Relaxed structures: In0.5625Al0.125Ga0.3125As/In0.5625Al0.4375As on InP(001)

Each layer is strained to the substrate's lattice, and an alloy is one quasirandom cell.

A superlattice of the two layers (Al13As48Ga9In26), relaxed in r2SCAN:
96
Lattice="8.3226 0 0 0 8.3226 0 0 0 35.4363" pbc="T T T"
Ga 4.164 4.199 0.666
Ga 8.321 4.205 0.654
In 0.002 8.284 0.672
Ga 4.163 8.281 0.693
As 6.243 4.191 2.014
As 2.082 4.253 2.037
As 6.14 8.303 2.127
As 2.186 8.221 2.151
In 2.114 2.111 3.568
In 6.199 2.122 3.62
Ga 2.121 6.199 3.574
In 6.208 6.208 3.671
As 0.135 6.239 5.03
As 0.021 2.077 5.106
As 4.129 2.186 5.225
As 4.028 6.129 5.15
In 0.074 4.176 6.646
Al 4.101 4.171 6.65
In 0.082 8.302 6.649
In 4.097 8.304 6.652
As 6.142 4.179 8.001
As 6.252 8.315 8.12
As 2.197 4.167 8.225
As 2.088 0.002 8.345
In 6.21 2.123 9.631
Al 2.112 6.211 9.648
In 6.209 6.207 9.637
Ga 2.115 2.121 9.654
As 0.099 6.135 11.046
As 0.106 2.185 11.068
As 4.061 6.24 11.148
As 4.054 2.083 11.169
Ga 0.062 4.174 12.514
Ga 4.108 4.174 12.523
In 0.058 8.309 12.526
Ga 4.1 8.308 12.528
As 6.245 4.15 13.79
As 6.132 0.014 13.889
As 2.087 4.241 13.974
As 2.191 8.231 14.072
In 6.196 2.115 15.444
In 6.207 6.212 15.4
In 2.122 2.104 15.51
Ga 2.129 6.206 15.483
As 0.074 6.254 16.846
As 8.301 2.06 16.983
As 4.102 6.132 16.982
As 4.178 2.181 17.119
Al 4.164 4.196 18.508
In 8.311 4.2 18.462
In 4.169 8.279 18.524
In 8.312 8.275 18.518
As 2.164 4.26 19.93
As 6.152 4.185 19.982
As 2.076 8.228 20.091
As 6.242 8.31 20.143
Al 6.228 2.136 21.411
Al 2.09 6.189 21.44
Al 6.228 6.195 21.432
In 2.088 2.135 21.473
As 4.163 6.136 22.8
As 8.315 6.126 22.782
As 4.287 2.18 22.911
As 8.193 2.187 22.892
Al 4.195 4.194 24.315
Al 8.284 4.193 24.312
In 4.198 8.286 24.315
In 8.275 8.285 24.316
As 2.08 4.165 25.615
As 6.238 4.279 25.736
As 2.085 0.006 25.824
As 6.227 8.219 25.947
In 2.099 2.149 27.306
In 6.224 2.145 27.305
In 2.098 6.184 27.306
Al 6.226 6.188 27.305
As 8.21 6.211 28.732
As 8.321 2.099 28.849
As 4.276 6.122 28.808
As 4.163 2.192 28.924
Al 4.197 4.193 30.339
In 4.202 8.285 30.328
In 8.273 8.28 30.338
In 8.275 4.193 30.388
As 2.195 4.282 31.758
As 6.111 4.156 31.902
As 2.079 8.207 31.852
As 6.234 0.01 31.996
In 2.115 2.111 33.241
Al 6.201 2.112 33.324
Al 2.116 6.212 33.266
Al 6.207 6.216 33.282
As 0.002 6.141 34.57
As 8.249 2.184 34.69
As 4.16 6.248 34.686
As 4.225 2.072 34.805
